Relaxed structures: amorphous Nb81Bi19 oxide

A learned potential made each cell by melting and quenching, and DFT then relaxed it at 0 K.

A cell of the glass, with its volume free (Bi6Nb24O69), relaxed in r2SCAN+rVV10:
99
Lattice="11.3035 0 0 0 11.3035 0 0 0 11.3035" pbc="T T T"
Nb 5.091 1.064 0.055
O 6.684 8.715 0.081
Nb 1.166 1.713 0.338
O 4.407 5.112 0.293
O 10.676 1.162 0.408
Nb 2.824 9.432 0.382
Nb 8.732 0.898 0.466
O 1.754 10.956 0.492
O 1.402 8.233 0.629
O 4.515 10.718 0.633
O 6.802 4.168 0.988
O 2.005 5.847 1.331
O 3.985 7.839 1.268
Nb 8.778 4.15 1.422
Nb 0.244 6.889 1.414
O 8.785 10.615 1.415
O 5.299 2.116 1.578
O 10.195 8.183 1.613
O 8.322 2.146 1.709
O 8.72 5.972 1.924
Nb 3.681 6.065 1.965
O 1.611 1.596 2.163
O 10.367 3.765 2.433
O 3.046 9.923 2.515
Nb 5.725 3.723 2.632
Bi 5.382 9.452 2.606
O 0.02 10.243 2.573
O 3.97 4.153 2.752
O 5.77 5.865 2.8
Nb 9.43 9.439 2.82
Nb 1.585 11.075 2.877
O 7.654 8.679 3.023
O 0.151 6.086 3.185
O 7.72 4.119 3.525
Bi 7.631 6.55 3.64
O 3.083 6.502 3.742
O 5.455 11.212 3.876
Nb 10.928 4.455 4.126
O 5.974 2.675 4.246
O 10.008 8.112 4.231
O 9.535 10.723 4.292
O 4.756 8.477 4.519
O 1.456 0.291 4.622
O 1.613 8.675 4.585
O 1.156 3.682 4.667
O 9.691 2.846 4.854
O 7.668 0.967 5.213
Nb 7.872 2.944 5.154
Nb 3.24 7.694 5.173
Nb 5.406 0.992 5.342
O 3.727 1.645 5.332
O 10.065 5.488 5.501
Nb 0.052 8.119 5.532
Nb 9.305 0.15 5.992
Bi 1.699 1.937 5.966
O 7.899 4.385 6.354
O 1.301 6.936 6.442
O 3.858 6.418 6.485
O 11.168 9.63 6.567
O 6.214 2.442 6.726
O 10.971 0.863 6.841
Bi 5.494 5.078 6.879
O 5.369 11.046 6.86
O 9.803 7.602 6.957
O 3.342 8.905 6.984
Nb 8.911 5.933 7.13
O 8.689 10.218 7.132
O 8.809 1.698 7.367
O 7.138 6.55 7.432
O 2.742 0.098 7.742
O 3.029 2.908 7.967
Nb 4.225 10.051 8.099
Bi 2.238 7.064 8.384
Nb 10.253 9.099 8.373
Bi 6.883 1.298 8.471
Nb 10.396 1.331 8.639
O 10.907 3.12 8.675
O 9.57 5.383 8.718
O 5.684 8.93 8.743
O 4.9 5.11 8.865
O 0.413 8.179 8.926
Nb 2.899 1.488 9.017
O 1.118 5.359 9.032
O 10.534 10.741 9.187
O 4.657 0.504 9.375
O 8.762 8.467 9.405
O 1.055 1.265 9.576
O 8.859 1.409 9.82
Nb 6.976 8 9.838
O 3.232 9.389 9.839
Nb 11.045 4.585 9.919
O 5.953 2.786 10.023
O 6.95 6.122 10.285
Nb 5.765 4.653 10.495
O 3.188 1.87 10.982
O 9.35 3.919 11.02
O 6.889 0.526 11.146
O 0.791 3.485 11.157
O 10.861 6.027 11.284

A cell of the glass, with its volume free (Bi5Nb25O70), relaxed in r2SCAN+rVV10:
100
Lattice="11.3209 0 0 0 11.3209 0 0 0 11.3209" pbc="T T T"
O 9.284 8.548 0.013
O 6.126 0.115 0.125
Nb 7.955 0.8 0.173
Nb 2.593 8.864 0.373
O 0.824 11.166 0.379
O 10.424 2.647 0.577
O 8.317 4.617 0.558
O 10.753 6.528 0.617
O 5.279 5.833 0.743
O 4.598 8.752 0.691
Nb 3.944 4.391 0.759
O 1.906 2.382 0.856
O 9.564 0.022 0.951
O 3.556 0.393 1.226
O 7.241 1.945 1.494
Nb 5.771 7.577 1.484
Nb 5.206 1.147 1.599
O 4.467 2.904 1.81
Nb 9.738 7.435 1.791
Nb 0.453 2.537 1.98
O 2.647 5.233 1.977
O 7.546 8.059 2.079
O 2.233 9.128 2.115
O 11.038 4.312 2.381
O 10.329 9.161 2.38
Bi 8.395 3.932 2.565
O 11.008 1.131 2.921
O 8.96 6.15 2.959
O 0.279 6.883 3.026
Nb 9.865 10.898 3.001
O 5.036 7.406 3.112
O 5.485 0.359 3.16
Nb 1.172 5.313 3.163
O 8.098 11.221 3.211
O 6.523 4.725 3.254
O 1.512 3.194 3.563
Bi 2.753 8.272 4.166
Bi 7.319 7.242 4.389
O 7.07 2.299 4.452
O 4.167 3.546 4.673
O 6.586 9.443 4.777
O 10.212 10.647 4.77
Nb 6.771 11.233 4.768
O 2.496 1.287 4.906
Nb 6.058 3.714 4.871
O 1.819 5.247 4.958
O 3.627 10.004 4.97
O 1.081 9.19 5.146
Nb 2.453 3.127 5.355
O 9.086 7.805 5.497
O 7.163 5.192 5.697
O 5.267 0.737 5.775
Nb 3.567 0.11 6.11
O 7.967 0.122 6.111
Nb 0.101 10.297 6.217
O 3.125 7.413 6.329
O 0.839 3.127 6.555
O 0.23 6.665 6.569
O 10.692 0.817 6.857
O 5.852 3.488 6.859
Nb 2.057 6.115 6.914
O 3.098 4.484 7.009
Nb 9.867 7.323 7.109
O 1.622 11.203 7.079
O 3.029 1.986 7.175
O 8.374 2.87 7.32
O 9.04 5.672 7.283
O 10.53 9.242 7.358
Nb 7.555 4.469 7.52
Nb 0.863 1.672 7.722
O 4.116 10.688 7.835
Bi 8.68 0.837 8.004
O 8.295 8.106 8.356
Bi 4.283 3.288 8.489
O 6.369 0.758 8.639
O 6.239 5.194 8.816
O 1.851 6.366 8.767
O 10.646 2.533 8.853
O 10.695 7.22 9.083
O 10.832 10.947 9.377
Nb 5.082 11.078 9.374
O 1.612 1.628 9.484
O 8.465 4.528 9.481
O 6.04 9.393 9.653
Nb 7.742 8.654 9.968
O 4.102 1.304 10.088
O 8.418 2.009 10.236
Nb 9.989 3.547 10.236
Nb 0.627 6.694 10.244
O 8.4 10.525 10.204
O 0.033 4.793 10.265
O 3.025 10.296 10.405
O 3.17 4.214 10.499
Nb 6.869 5.083 10.66
O 7.031 7.089 10.909
O 0.655 8.728 10.88
Nb 10.583 10.162 10.909
Nb 2.356 0.764 11.009
O 5.724 3.695 10.985
O 2.422 7.071 11.248

A cell of the glass, with its volume free (Bi6Nb24O69), relaxed in r2SCAN+rVV10:
99
Lattice="11.5511 0 0 0 11.5511 0 0 0 11.5511" pbc="T T T"
O 10.037 1.334 0.008
O 9.218 7.025 0.123
O 8.777 3.92 0.164
O 0.011 4.079 0.222
O 4.035 6.875 0.212
Nb 1.877 11.011 0.167
O 11.538 10.595 0.322
O 2.324 9.097 0.44
O 9.163 9.616 0.353
O 1.337 1.368 0.551
O 6.863 5.958 0.925
O 3.447 0.125 1.107
O 1.246 6.479 1.146
Bi 10.631 8.106 1.308
Nb 8.598 5.305 1.375
O 7.735 1.879 1.615
O 2.068 3.55 1.695
Nb 3.203 1.888 1.865
O 10.398 5.874 2.05
Nb 0.51 4.753 2.117
O 4.806 2.378 2.496
O 8.874 8.158 2.674
O 8.055 4.475 2.87
O 10.968 3.485 3.16
O 2.233 1.301 3.37
O 1.476 5.375 3.499
Bi 6.892 2.645 3.613
Nb 9.024 8.327 4.471
O 7.297 0.671 4.64
O 10.728 8.962 4.709
Nb 10.657 3.12 4.98
O 9.093 6.535 5.006
O 1.696 7.64 4.971
O 7.648 9.458 5.1
O 1.343 10.681 5.099
Nb 1.629 1.121 5.181
O 10.952 1.239 5.186
O 8.823 3.082 5.338
O 1.155 3.031 5.38
O 3.996 4.256 5.478
Bi 1.891 5.262 5.567
O 11 4.917 5.757
Nb 0.906 8.981 5.824
O 3.2 1.123 6.049
O 6.47 3.268 6.024
Nb 7.649 11.143 6.041
O 9.568 10.818 6.478
Nb 9.915 6.171 6.743
O 11.377 7.417 6.847
O 2.775 9.025 6.843
Nb 5.099 4.314 6.91
O 5.573 8.29 7.038
O 6.317 5.749 7.113
O 8.539 7.617 7.149
O 0.865 0.726 7.199
O 6.226 11.038 7.244
Nb 10.536 0.713 7.279
O 8.289 1.154 7.264
O 3.627 6.167 7.33
O 10.309 2.656 7.395
Nb 7.981 2.994 7.379
O 8.878 4.741 7.575
O 0.516 9.497 7.819
Bi 2.83 11.338 7.913
O 1.042 4.979 7.998
Nb 6.923 7.322 8.037
Nb 3.946 8.13 7.962
O 6.238 3.196 8.364
O 3.781 3.8 8.393
Nb 2.578 5.317 8.82
O 10.316 6.449 8.761
Nb 11.168 8.182 8.877
O 4.383 1.118 8.991
O 4.214 9.699 9.043
O 10.516 0.195 9.089
O 7.255 9.081 9.065
Bi 10.42 3.968 9.326
O 5.192 7.127 9.284
O 2.536 7.279 9.345
O 8.574 2.753 9.401
Bi 6.009 10.926 9.378
O 9.8 9.238 9.532
O 0.792 2.674 9.557
O 7.537 6.644 9.811
Nb 4.908 2.708 9.891
O 2.021 11.257 9.978
O 5.305 4.641 10.52
O 2.242 5.009 10.64
O 0.394 7.878 10.568
O 8.109 0.073 10.654
O 6.292 1.939 10.812
Nb 8.095 8.405 10.756
Nb 9.975 11.142 10.816
Nb 5.698 6.36 11.018
O 3.508 2.633 11.236
Nb 1.479 3.056 11.182
Nb 8.202 1.998 11.417
Nb 2.215 7.327 11.395
O 6.5 8.426 11.547

A cell of the glass, with its volume free (Bi6Nb24O69), relaxed in r2SCAN+rVV10:
99
Lattice="11.4111 0 0 0 11.4111 0 0 0 11.4111" pbc="T T T"
Bi 5.899 0.749 0.124
O 4.755 9.944 0.079
Nb 5.184 8.259 0.311
O 7.126 2.559 0.396
O 0.87 10.089 0.498
Nb 6.232 4.455 0.61
O 5.133 5.965 0.891
O 9.792 8.322 0.878
O 8.14 4.732 1.122
Nb 8.032 9.29 1.178
Bi 10.435 5.991 1.288
O 7.408 11.016 1.267
Nb 8.847 2.929 1.371
O 3.435 7.809 1.39
Nb 3.008 5.847 1.457
O 1.146 5.449 1.581
O 2.47 0.694 1.695
O 11.285 1.252 1.654
O 10.519 3.806 1.757
Bi 1.241 3.113 1.989
O 6.303 8.473 2.023
O 3.465 4.227 2.226
Nb 0.686 11.156 2.152
O 5.325 1.052 2.294
O 5.993 3.905 2.434
O 10.442 10.491 2.836
O 8.46 2.119 2.911
O 3.667 9.968 2.885
O 1.001 8.951 2.977
Nb 3.757 0.487 3.075
O 8.446 8.782 3.127
O 10.555 6.847 3.22
Nb 2.764 8.41 3.325
O 2.78 6.446 3.378
Nb 10.392 8.676 3.622
Nb 4.767 3.525 3.787
O 3.343 2.219 3.886
O 7.159 6.198 3.882
O 1.53 0.255 4.023
Nb 6.666 7.838 3.962
O 4.741 7.772 4.288
Bi 7.239 0.933 4.379
O 5.934 2.514 4.777
O 4.601 11.41 4.806
O 4.446 4.965 4.912
O 2.366 8.139 5.193
O 10.849 1.55 5.387
O 10.442 8.824 5.388
O 1.553 3.238 5.534
Nb 3.528 6.541 5.484
Nb 1.258 1.367 5.578
O 7.308 8.493 5.621
O 8.363 2.134 5.83
O 2.062 5.649 6.241
O 6.507 0.234 6.418
O 10.554 4.149 6.356
Nb 4.433 11.31 6.694
O 3.02 1.149 6.834
O 3.552 9.763 6.769
Nb 9.794 2.423 6.871
O 4.503 6.915 7.037
O 0.859 11.374 6.959
Nb 0.872 4.342 7.063
Bi 8.639 8.054 7.186
Bi 1.454 9.195 7.35
O 6.45 4.836 7.367
O 0.493 2.389 7.662
O 0.127 5.981 8.108
O 8.096 9.888 8.057
Nb 7.072 0.015 8.236
O 9.34 0.93 8.165
O 8.957 3.555 8.325
O 7.072 7.194 8.365
O 6.479 2.041 8.489
O 5.313 10.962 8.524
Nb 7.137 3.746 8.625
Nb 5.465 6.309 8.572
Nb 1.617 0.805 8.661
O 1.805 4.396 8.829
O 2.319 7.605 8.76
O 4.408 4.698 9.004
O 2.219 10.543 8.969
O 11.099 9.164 9.117
O 3.028 1.92 9.339
Nb 1.36 6.304 9.501
O 0.138 0.706 9.841
O 4.899 7.399 10.03
O 7.653 0.361 10.09
Nb 9.642 0.637 10.071
O 6.764 4.926 10.115
Nb 3.221 3.623 10.157
O 2.714 5.62 10.89
O 0.303 7.167 10.897
Nb 11.07 9.072 10.923
O 9.571 2.108 11.13
O 9.597 10.416 11.09
O 7.141 8.521 11.167
O 4.732 3.36 11.292
O 1.847 3.164 11.407

A cell of the glass, with its volume free (Bi6Nb24O69), relaxed in r2SCAN+rVV10:
99
Lattice="11.3234 0 0 0 11.3234 0 0 0 11.3234" pbc="T T T"
O 5.321 3.034 0.027
O 5.401 0.399 0.183
O 10.153 4.801 0.294
O 4.412 5.983 0.307
O 2.633 10.666 0.449
Bi 8.326 7.253 0.82
Nb 0.927 4.81 0.94
Nb 9.514 10.64 1.016
O 7.657 10.71 0.98
O 0.202 2.929 1.15
O 7.014 5.434 1.148
Nb 9.546 2.791 1.167
Bi 1.736 1.197 1.381
O 4.615 8.262 1.438
Nb 5.648 1.67 1.54
O 0.4 6.536 1.469
O 7.416 2.534 1.568
Nb 3.055 9.234 1.631
O 9.745 1.036 1.897
O 10.268 9.188 1.904
O 2.427 4.249 1.966
O 3.712 1.713 2.205
O 5.331 3.641 2.627
O 9.104 4.046 2.576
O 7.578 8.415 2.585
O 1.591 8.686 2.575
Nb 7.22 4.21 2.891
Nb 11.236 7.698 2.991
O 3.758 10.408 2.962
O 5.981 0.733 3.118
O 9.554 6.916 3.265
Nb 3.5 3.515 3.476
O 7.007 5.825 3.855
O 1.725 2.707 3.976
O 0.972 6.384 4.075
Nb 7.781 7.553 4.151
Nb 4.401 0.349 4.256
O 7.266 3.227 4.532
O 3.397 4.965 4.554
O 11.11 8.711 4.626
O 4.247 2.204 4.733
O 6.23 8.35 4.888
O 3.439 7.653 5.047
O 11.139 0.913 5.069
O 2.634 11.322 5.138
Nb 2.144 6.28 5.499
O 5.207 10.616 5.53
Nb 0.768 2.395 5.568
O 8.889 5.104 5.709
O 8.851 8.193 5.658
O 0.733 4.497 6.043
Nb 4.697 8.692 5.971
O 10.202 2.81 6.35
Nb 7.518 3.929 6.293
Bi 9.322 0.805 6.431
Nb 10.69 8.39 6.43
O 1.177 7.456 6.618
O 0.389 10.052 6.821
O 1.745 1.652 6.941
O 6.054 4.892 6.893
Nb 2.016 10.955 6.873
O 7.474 2.124 7.03
Nb 10.389 4.786 6.998
O 3.342 9.608 7.038
O 3.093 5.527 7.132
O 10.289 6.662 7.249
O 5.4 7.546 7.244
O 9.554 9.128 7.943
O 8.664 4.227 7.975
Nb 4.65 5.782 8.073
Bi 7.835 7.63 8.184
O 10.259 0.508 8.284
O 10.901 4.583 8.839
O 6.938 9.39 8.85
O 2.262 11.156 8.822
O 4.777 0.945 8.897
Bi 6.572 2.14 9.14
O 3.602 7.153 9.148
O 4.677 4.378 9.259
Nb 10.411 10.298 9.405
O 0.514 9.199 9.52
Bi 1.515 7.183 9.635
O 5.912 6.572 9.659
O 7.572 0.401 9.758
Nb 9.275 4.651 9.911
O 8.922 6.542 9.889
Nb 3.552 0.241 10.081
O 7.343 4.396 10.052
O 4.722 9.717 10.257
Nb 6.715 10.226 10.541
O 9.035 9.558 10.615
O 9.131 2.708 10.692
O 1.661 5.131 10.685
Nb 4.684 7.736 10.827
O 2.694 1.715 10.884
Nb 5.723 4.805 10.992
O 10.813 11.289 11.063
O 2.671 8.074 11.231
O 6.656 8.334 11.279

A cell of the glass, with its volume free (Bi5Nb25O70), relaxed in r2SCAN+rVV10:
100
Lattice="11.6272 0 0 0 11.6272 0 0 0 11.6272" pbc="T T T"
Nb 11.032 4.677 0.119
O 9.069 4.636 0.216
Nb 5.825 6.779 0.2
O 0.74 6.007 0.293
O 4.034 6.439 0.347
O 7.752 9.798 0.424
O 2.739 10.891 0.49
O 10.949 8.44 0.608
O 5.864 3.817 0.706
Bi 9.045 0.625 1.112
O 7.879 2.53 1.228
O 5.653 8.615 1.224
Nb 3.826 3.317 1.292
Nb 2.248 6.549 1.292
Nb 4.112 9.824 1.398
O 6.812 6.365 1.698
O 11.185 3.948 1.802
Bi 1.029 0.297 1.851
O 3.246 8.243 2.009
O 2.615 2.266 2.082
O 5.231 1.685 2.192
O 2.648 5.04 2.217
Nb 7.225 9.78 2.2
O 10.666 1.228 2.377
O 9.361 7.006 2.519
Nb 10.57 8.47 2.525
O 9.29 9.772 2.525
O 7.521 0.021 2.574
Nb 6.583 3.299 2.63
O 1.094 7.403 2.637
O 5.368 10.595 2.621
O 0.467 9.908 2.723
O 4.889 4.077 2.922
O 2.959 10.474 3.006
O 7.825 4.569 3.275
Nb 7.739 6.508 3.522
O 7.239 8.417 3.484
Nb 1.992 8.969 3.569
Nb 5.616 0.696 3.742
Bi 10.602 3.131 3.679
O 6.79 2.152 4.148
O 0.846 2.565 4.377
O 11.231 5.242 4.382
O 10.944 8.086 4.419
Bi 2.647 3.584 4.572
O 6.105 6.437 4.676
O 3.462 7.899 4.659
O 4.112 0.999 4.816
O 6.631 11.143 4.965
O 8.81 6.439 5.104
O 1.564 9.511 5.298
Nb 10.666 6.518 5.493
Nb 4.986 7.564 5.638
O 2.118 5.311 5.831
O 5.706 9.124 6.304
O 3.115 2.777 6.67
O 0.613 7.368 6.72
O 8.394 9.803 6.795
Nb 6.731 10.828 6.788
Nb 3.689 1.059 6.868
O 2.337 11.381 6.856
O 5.496 0.699 7.004
O 4.282 6.54 7.043
O 10.736 5.236 7.127
O 11.187 9.937 7.059
Nb 2.318 6.524 7.174
Nb 1.415 9.758 7.178
O 9.78 7.509 7.501
O 7.976 0.604 7.611
O 2.622 8.465 7.758
Nb 9.654 9.322 8.037
O 0.538 1.683 8.52
Nb 11.144 6.38 8.515
O 6.088 10.294 8.619
O 1.481 5.767 8.694
O 3.676 0.921 8.875
O 10.053 11.189 8.993
Nb 8.572 1.044 9.309
O 1.091 10.49 9.263
O 11.266 8.301 9.371
O 8.419 9.178 9.525
Bi 2.052 3.173 9.62
Nb 0.054 0.501 9.775
O 7.804 2.82 9.754
O 10.44 5.68 10.003
Nb 6.765 9.736 10.245
O 7.501 0.138 10.416
O 6.019 8.034 10.374
O 10.098 1.476 10.521
O 6.711 5.502 10.627
Nb 3.634 0.381 10.687
O 0.24 3.482 10.675
O 1.789 1.243 10.772
Nb 0.447 9.15 10.896
Nb 7.495 3.904 11.246
O 4.964 10.574 11.224
O 1.946 8.299 11.348
O 2.982 4.007 11.408
O 4.339 1.799 11.464
O 0.04 11.008 11.621
